Relaxed structures from a DFT study of S substituting for Al at the Σ11 (113)[1-10] symmetric tilt grain boundary in L12 Al3Sc

They can include metastable forms and reference structures, such as a clean host or a free molecule. Learned potentials proposed many of the starting structures, and made any amorphous part.

A slab (Al131SSc44), relaxed in r2SCAN with the first 24 atoms held:
176
Lattice="11.5587 0 0 -2.8897 9.5839 0 0 0 39.16" pbc="T T F"
Sc -1.445 7.403 18.724
Sc 4.334 7.403 18.724
Al -0.007 2.579 18.839
Al 2.896 2.579 18.839
Al 5.773 2.579 18.839
Al 8.675 2.579 18.839
Al 1.444 7.412 18.81
Al 7.224 7.412 18.81
Al 4.334 4.71 20.189
Al 10.114 4.71 20.189
Sc 1.444 4.84 20.193
Sc 7.224 4.84 20.193
Al 0.034 9.574 20.193
Al 2.855 9.574 20.193
Al 5.814 9.574 20.193
Al 8.635 9.574 20.193
Al -0.008 2.581 21.546
Al 2.897 2.581 21.546
Al 5.772 2.581 21.546
Al 8.677 2.581 21.546
Al 1.444 7.412 21.581
Al 7.224 7.412 21.581
Sc -1.445 7.401 21.663
Sc 4.334 7.401 21.663
Sc 1.392 4.772 6.536
Sc 7.277 4.768 6.538
Al 2.956 0.001 6.585
Al 11.498 0.005 6.586
Al -1.446 5.016 6.553
Al 2.795 9.556 6.583
Al 5.871 9.557 6.584
Al 7.213 2.13 7.546
Al 1.458 2.15 7.571
Al 2.874 6.981 7.64
Al 5.799 6.987 7.641
Sc 4.336 2.211 7.72
Sc 10.115 2.266 7.655
Al 0.013 7.012 7.657
Al 8.655 7.015 7.654
Al 2.89 4.369 8.91
Al 5.785 4.365 8.912
Al -0.009 4.375 8.954
Al 8.676 4.372 8.956
Sc -1.442 9.149 8.991
Al 1.449 9.129 8.981
Sc 4.333 9.125 8.97
Al 7.221 9.154 8.982
Al 8.657 1.758 10.15
Al -1.445 6.528 10.135
Al 4.336 6.532 10.148
Al 0.01 1.768 10.155
Al 2.877 1.762 10.166
Al 5.797 1.752 10.163
Sc 1.451 6.518 10.227
Sc 7.219 6.52 10.226
Al 1.448 3.925 11.424
Sc 4.338 3.934 11.402
Al 7.222 3.924 11.421
Sc 10.112 3.926 11.424
Al -0.001 8.705 11.429
Al 2.901 8.708 11.43
Al 5.772 8.711 11.428
Al 8.671 8.709 11.425
Sc 1.443 1.313 12.645
Al 4.336 1.319 12.645
Al 10.113 1.315 12.646
Sc 7.227 1.319 12.651
Al -0.003 6.095 12.67
Al 2.896 6.096 12.67
Al 5.775 6.098 12.67
Al 8.673 6.096 12.67
Al -0.002 3.49 13.894
Al 2.895 3.491 13.888
Al 5.775 3.494 13.89
Al 8.672 3.491 13.896
Al -1.445 8.282 13.894
Sc 1.446 8.286 13.886
Al 4.335 8.283 13.893
Sc 7.224 8.287 13.885
Al 0.002 0.882 15.121
Al 2.887 0.882 15.119
Al 5.781 0.883 15.12
Al 8.668 0.883 15.121
Al 1.446 5.67 15.144
Al 7.224 5.671 15.144
Sc -1.444 5.662 15.163
Sc 4.335 5.665 15.162
Al 0.001 7.85 16.343
Al 8.667 7.849 16.344
Al 2.887 7.851 16.342
Al 5.782 7.85 16.344
Sc 1.446 3.051 16.357
Al 4.335 3.053 16.383
Sc 7.224 3.052 16.358
Al 10.114 3.052 16.386
Sc 4.334 0.419 17.574
Sc 10.114 0.418 17.576
Al 1.445 0.47 17.632
Al 7.224 0.47 17.635
Al 0.01 5.196 17.639
Al 2.881 5.197 17.641
Al 5.788 5.197 17.64
Al 8.659 5.197 17.64
Al 0.009 5.198 22.746
Al 2.879 5.198 22.745
Al 5.789 5.197 22.745
Al 8.66 5.197 22.745
Sc 4.334 0.42 22.808
Sc 10.113 0.42 22.807
Al 1.444 0.47 22.752
Al 7.224 0.469 22.755
Sc 1.444 3.053 24.016
Al 4.335 3.053 24.004
Sc 7.225 3.051 24.019
Al 10.114 3.053 24.005
Al 0.002 7.854 24.05
Al 2.887 7.854 24.051
Al 5.781 7.855 24.052
Al 8.666 7.855 24.05
Sc -1.446 5.67 25.23
Al 1.444 5.673 25.23
Sc 4.334 5.667 25.227
Al 7.225 5.672 25.231
Al 0.001 0.882 25.263
Al 2.885 0.88 25.262
Al 5.784 0.879 25.265
Al 8.666 0.881 25.268
Al 0.001 3.497 26.486
Al 2.884 3.492 26.479
Al 5.785 3.488 26.481
Al 8.668 3.493 26.488
Al -1.445 8.281 26.522
Sc 1.445 8.292 26.518
Al 4.335 8.277 26.524
Sc 7.223 8.291 26.519
Sc 1.445 1.322 27.733
Al 4.333 1.313 27.722
Sc 7.224 1.31 27.747
Al 10.115 1.321 27.721
Al 0.002 6.094 27.718
Al 2.887 6.091 27.717
Al 5.78 6.09 27.717
Al 8.669 6.092 27.716
Sc 4.333 3.901 28.925
Al 1.432 3.915 28.969
Al 7.235 3.905 28.972
Sc 10.113 3.918 28.952
Al 0.007 8.74 29.004
Al 2.877 8.73 29.021
Al 5.791 8.725 29.017
Al 8.662 8.736 29.001
Al 8.661 1.749 30.233
Al 0.003 1.754 30.223
Al 2.896 1.756 30.233
Al 5.774 1.753 30.241
Al -1.441 6.545 30.186
Sc 1.433 6.519 30.169
Al 4.332 6.527 30.173
Sc 7.237 6.506 30.164
Al 2.841 4.383 31.389
Al 5.828 4.375 31.389
Sc -1.45 9.193 31.486
Sc 4.338 9.169 31.519
Al -0.009 4.385 31.559
Al 8.677 4.381 31.564
Al 7.236 9.086 31.586
Al 1.434 9.15 31.6
Al 1.422 2.328 32.58
Al 7.246 2.321 32.589
Al 2.949 6.918 32.599
Al 5.705 6.904 32.593
Al 8.74 6.944 32.6
Al -0.054 6.961 32.608
Sc 10.113 2.117 32.668
Sc 4.333 2.293 32.711
S 4.333 4.866 33.394
